Relaxed surfaces of MoS2 (P-3m1)

Miller indices refer to the conventional cell with roughly a = 3.2 Å, c = 6.2 Å. A slab's termination, or an adsorbate's site, needn't be the most stable one. Unless it was free, the lattice is the bulk crystal's, which may come from another functional.

A (01-13) slab with N added as an adsorbate (12 Mo, 1 N and 24 S atoms), relaxed in r2SCAN with the first 18 atoms held:
37
Lattice="6.4401 0 0 -1.61 10.2757 0 0 0 24.1092" pbc="T T F"
S 1.61 1.609 6.008
S 4.83 1.609 6.008
S 0 8.71 6.514
S 3.22 8.71 6.514
Mo 0 0.094 6.908
Mo 3.22 0.094 6.908
S 0 3.995 7.609
S 3.22 3.995 7.609
Mo 1.61 2.436 8.438
Mo 4.83 2.436 8.438
S 0 0.618 9.092
S 3.22 0.618 9.092
S 1.61 6.193 9.279
S 4.83 6.193 9.279
Mo 0 4.541 9.995
Mo 3.22 4.541 9.995
S 1.61 2.888 10.711
S 4.83 2.888 10.711
S 3.22 8.617 10.738
S 0 8.646 10.779
Mo 1.606 7.186 11.745
Mo 4.834 7.185 11.744
S 3.22 5.385 12.247
S 0.001 5.389 12.252
S -0.029 0.509 12.591
S 3.249 0.505 12.594
Mo -0.005 8.991 13.132
Mo 3.226 8.955 13.086
N 1.611 2.397 13.904
S 1.605 7.519 14.1
S 4.835 7.511 14.101
Mo -0.041 1.344 14.772
Mo 3.261 1.344 14.773
S 4.83 2.976 15.287
S 1.61 2.991 15.463
S 3.221 9.943 15.483
S -0.001 10.077 15.634

A (01-13) slab with O added as an adsorbate (12 Mo, 1 O and 24 S atoms), relaxed in r2SCAN with the first 18 atoms held:
37
Lattice="6.4401 0 0 -1.61 10.2757 0 0 0 24.1092" pbc="T T F"
S 1.61 1.609 6.008
S 4.83 1.609 6.008
S 0 8.71 6.514
S 3.22 8.71 6.514
Mo 0 0.094 6.908
Mo 3.22 0.094 6.908
S 0 3.995 7.609
S 3.22 3.995 7.609
Mo 1.61 2.436 8.438
Mo 4.83 2.436 8.438
S 0 0.618 9.092
S 3.22 0.618 9.092
S 1.61 6.193 9.279
S 4.83 6.193 9.279
Mo 0 4.541 9.995
Mo 3.22 4.541 9.995
S 1.61 2.888 10.711
S 4.83 2.888 10.711
S 3.238 8.623 10.859
S 0.041 8.433 11.029
Mo 4.565 6.807 11.608
Mo 1.82 6.925 11.751
S 0 5.299 12.251
S 3.215 5.076 12.388
S 3.323 0.61 12.569
S 0.114 0.411 12.676
Mo 3.058 8.972 13.213
Mo 0.36 9.013 13.307
S 4.897 7.492 13.883
S 1.704 7.248 14.105
Mo 0.251 0.943 14.832
Mo 3.148 0.972 14.807
S 1.675 2.705 14.883
O 1.617 4.125 15.258
S 4.921 2.462 15.392
S 3.285 9.741 15.622
S 0.091 9.591 15.702

A (01-13) slab (12 Mo and 24 S atoms), relaxed in r2SCAN with the first 18 atoms held:
36
Lattice="6.4401 0 0 -1.61 10.2757 0 0 0 24.1092" pbc="T T F"
S 1.61 1.609 6.008
S 4.83 1.609 6.008
S 0 8.71 6.514
S 3.22 8.71 6.514
Mo 0 0.094 6.908
Mo 3.22 0.094 6.908
S 0 3.995 7.609
S 3.22 3.995 7.609
Mo 1.61 2.436 8.438
Mo 4.83 2.436 8.438
S 0 0.618 9.092
S 3.22 0.618 9.092
S 1.61 6.193 9.279
S 4.83 6.193 9.279
Mo 0 4.541 9.995
Mo 3.22 4.541 9.995
S 1.61 2.888 10.711
S 4.83 2.888 10.711
S 0.012 8.613 10.852
S 3.254 8.415 11.049
Mo 1.339 6.797 11.599
Mo 5.048 6.918 11.754
S 3.216 5.296 12.252
S -0.009 5.067 12.394
S 0.097 0.599 12.524
S 3.332 0.401 12.621
Mo -0.147 8.975 13.202
Mo 3.597 9.029 13.336
S 1.68 7.503 13.881
S 4.934 7.255 14.11
Mo -0.133 0.985 14.74
Mo 3.452 0.961 14.754
S 4.875 2.774 14.977
S 1.679 2.525 15.108
S 0.041 9.829 15.62
S 3.271 9.609 15.686

A (01-13) slab with O added as an adsorbate (12 Mo, 1 O and 24 S atoms), relaxed in r2SCAN with the first 18 atoms held:
37
Lattice="6.4401 0 0 -1.61 10.2757 0 0 0 24.1092" pbc="T T F"
S 1.61 1.609 6.008
S 4.83 1.609 6.008
S 0 8.71 6.514
S 3.22 8.71 6.514
Mo 0 0.094 6.908
Mo 3.22 0.094 6.908
S 0 3.995 7.609
S 3.22 3.995 7.609
Mo 1.61 2.436 8.438
Mo 4.83 2.436 8.438
S 0 0.618 9.092
S 3.22 0.618 9.092
S 1.61 6.193 9.279
S 4.83 6.193 9.279
Mo 0 4.541 9.995
Mo 3.22 4.541 9.995
S 1.61 2.888 10.711
S 4.83 2.888 10.711
S 3.278 8.619 10.813
S 0.054 8.422 10.959
Mo 4.594 6.775 11.571
Mo 1.849 6.971 11.747
S 0.014 5.322 12.256
S 3.216 5.093 12.391
S 0.127 0.467 12.575
S 3.312 0.609 12.702
Mo 3.073 9.051 13.136
Mo 0.379 9.089 13.163
S 4.897 7.601 13.845
S 1.717 7.365 14.077
Mo 0.234 1.106 14.716
S 1.568 2.957 14.79
S 4.902 2.604 15.006
S -0.032 9.671 15.617
S 3.25 9.962 15.572
Mo 2.964 1.32 15.747
O 2.886 1.657 17.37

A (01-13) slab with O added as an adsorbate (12 Mo, 1 O and 24 S atoms), relaxed in r2SCAN with the first 18 atoms held:
37
Lattice="6.4401 0 0 -1.61 10.2757 0 0 0 24.1092" pbc="T T F"
S 1.61 1.609 6.008
S 4.83 1.609 6.008
S 0 8.71 6.514
S 3.22 8.71 6.514
Mo 0 0.094 6.908
Mo 3.22 0.094 6.908
S 0 3.995 7.609
S 3.22 3.995 7.609
Mo 1.61 2.436 8.438
Mo 4.83 2.436 8.438
S 0 0.618 9.092
S 3.22 0.618 9.092
S 1.61 6.193 9.279
S 4.83 6.193 9.279
Mo 0 4.541 9.995
Mo 3.22 4.541 9.995
S 1.61 2.888 10.711
S 4.83 2.888 10.711
S 3.242 8.624 10.881
S 0.026 8.434 11.104
Mo 4.56 6.782 11.585
Mo 1.825 6.926 11.777
S 0 5.294 12.251
S 3.211 5.063 12.388
S 3.326 0.589 12.642
S 0.103 0.371 12.781
Mo 3.058 8.952 13.233
Mo 0.374 9.005 13.412
S 4.903 7.465 13.876
S 1.718 7.212 14.137
S 1.671 2.844 14.482
Mo 3.082 0.922 14.91
Mo 0.26 0.907 14.965
S 4.91 2.426 15.44
S 3.287 9.711 15.637
S 0.073 9.499 15.804
O 1.678 2.112 15.979

A (01-13) slab with H added as an adsorbate (1 H, 12 Mo and 24 S atoms), relaxed in r2SCAN with the first 18 atoms held:
37
Lattice="6.4401 0 0 -1.61 10.2757 0 0 0 24.1092" pbc="T T F"
S 1.61 1.609 6.008
S 4.83 1.609 6.008
S 0 8.71 6.514
S 3.22 8.71 6.514
Mo 0 0.094 6.908
Mo 3.22 0.094 6.908
S 0 3.995 7.609
S 3.22 3.995 7.609
Mo 1.61 2.436 8.438
Mo 4.83 2.436 8.438
S 0 0.618 9.092
S 3.22 0.618 9.092
S 1.61 6.193 9.279
S 4.83 6.193 9.279
Mo 0 4.541 9.995
Mo 3.22 4.541 9.995
S 1.61 2.888 10.711
S 4.83 2.888 10.711
S 3.173 8.598 10.876
S -0.043 8.385 11.088
Mo 1.844 6.739 11.56
Mo 4.602 6.961 11.809
S -0.024 5.293 12.266
S 3.24 5.065 12.395
S 3.058 0.376 12.632
S 6.269 0.589 12.561
Mo 3.306 8.962 13.22
Mo -0.379 9.094 13.417
S 1.504 7.514 13.877
S 4.701 7.277 14.143
H 4.594 3.541 14.361
Mo 0.133 0.917 14.788
Mo 2.878 0.903 14.77
S 1.509 2.758 14.811
S 4.69 2.508 15.233
S -0.093 9.546 15.744
S 3.132 9.854 15.706

A (01-13) slab with H added as an adsorbate (1 H, 12 Mo and 24 S atoms), relaxed in r2SCAN with the first 18 atoms held:
37
Lattice="6.4401 0 0 -1.61 10.2757 0 0 0 24.1092" pbc="T T F"
S 1.61 1.609 6.008
S 4.83 1.609 6.008
S 0 8.71 6.514
S 3.22 8.71 6.514
Mo 0 0.094 6.908
Mo 3.22 0.094 6.908
S 0 3.995 7.609
S 3.22 3.995 7.609
Mo 1.61 2.436 8.438
Mo 4.83 2.436 8.438
S 0 0.618 9.092
S 3.22 0.618 9.092
S 1.61 6.193 9.279
S 4.83 6.193 9.279
Mo 0 4.541 9.995
Mo 3.22 4.541 9.995
S 1.61 2.888 10.711
S 4.83 2.888 10.711
S -0.038 8.607 10.894
S 3.178 8.382 11.115
Mo 5.067 6.748 11.561
Mo 1.383 6.956 11.819
S 3.198 5.289 12.264
S 0.006 5.063 12.392
S 3.06 0.572 12.626
S 6.268 0.363 12.681
Mo 0.078 8.939 13.241
Mo 2.848 9.081 13.468
S 4.726 7.482 13.89
S 1.476 7.247 14.148
S 1.491 2.553 14.704
Mo 6.098 0.819 14.844
Mo 3.342 0.844 14.875
S 4.738 2.641 15.214
S 3.124 9.435 15.809
S -0.094 9.804 15.771
H 1.473 3.001 15.973

A (0001) slab with N added as an adsorbate (6 Mo, 1 N and 12 S atoms), relaxed in RPBE with the first 9 atoms held:
19
Lattice="0 5.5773 0 -4.8301 2.7886 0 0 0 23.6681" pbc="T T F"
S -1.61 0.93 4.928
S -3.22 3.718 4.928
S 0 3.718 4.928
Mo 0 0 6.511
Mo -1.61 2.789 6.511
Mo -3.22 5.577 6.511
S -3.22 1.859 8.093
S 0 1.859 8.093
S -1.61 4.648 8.093
S -0.132 3.7 12.974
S -1.692 6.401 12.974
S -3.319 3.661 13.443
Mo -1.449 2.506 14.586
Mo -3.385 5.858 14.586
Mo -0.307 5.4 14.739
S -3.221 1.952 16.22
S -4.75 4.601 16.22
S -1.563 4.675 16.495
N -1.794 4.542 17.964

A (0001) slab with N added as an adsorbate (6 Mo, 1 N and 12 S atoms), relaxed in RPBE with the first 9 atoms held:
19
Lattice="0 5.5773 0 -4.8301 2.7886 0 0 0 23.6681" pbc="T T F"
S -1.61 0.93 4.928
S -3.22 3.718 4.928
S 0 3.718 4.928
Mo 0 0 6.511
Mo -1.61 2.789 6.511
Mo -3.22 5.577 6.511
S -3.22 1.859 8.093
S 0 1.859 8.093
S -1.61 4.648 8.093
S -1.688 0.975 12.954
S -3.389 3.717 13.162
S -0.083 3.865 13.162
Mo -1.623 2.681 14.555
Mo -3.134 5.642 14.555
Mo -0.312 0.18 14.749
S -3.361 1.941 16.069
S -0.36 1.996 16.451
S -1.909 4.891 16.451
N -0.725 0.418 17.017

A (0001) slab (6 Mo and 12 S atoms), relaxed in RPBE with the first 9 atoms held:
18
Lattice="0 5.5773 0 -4.8301 2.7886 0 0 0 23.6681" pbc="T T F"
S -1.61 0.93 4.928
S -3.22 3.718 4.928
S 0 3.718 4.928
Mo 0 0 6.511
Mo -1.61 2.789 6.511
Mo -3.22 5.577 6.511
S -3.22 1.859 8.093
S 0 1.859 8.093
S -1.61 4.648 8.093
S -0.098 3.662 13.112
S -1.707 6.45 13.112
S -3.318 3.661 13.562
Mo -1.457 2.587 14.774
Mo -0.348 5.376 14.776
Mo -3.318 5.81 14.774
S -0.019 1.758 16.367
S -1.786 4.546 16.368
S -3.317 7.47 16.367

A (0001) slab with OH added as an adsorbate (1 H, 6 Mo, 1 O and 12 S atoms), relaxed in RPBE with the first 9 atoms held:
20
Lattice="0 5.5773 0 -4.8301 2.7886 0 0 0 23.6681" pbc="T T F"
S -1.61 0.93 4.928
S -3.22 3.718 4.928
S 0 3.718 4.928
Mo 0 0 6.511
Mo -1.61 2.789 6.511
Mo -3.22 5.577 6.511
S -3.22 1.859 8.093
S 0 1.859 8.093
S -1.61 4.648 8.093
S -1.592 0.955 13.138
S -0.079 3.584 13.133
S -3.393 3.743 13.134
Mo -1.953 2.908 14.719
Mo -0.074 5.245 14.721
Mo -3.041 5.7 14.718
S -0.078 1.831 15.858
S -1.691 4.62 16.39
S -3.296 7.404 16.395
O -4.822 4.675 17.557
H -0.824 1.486 17.881
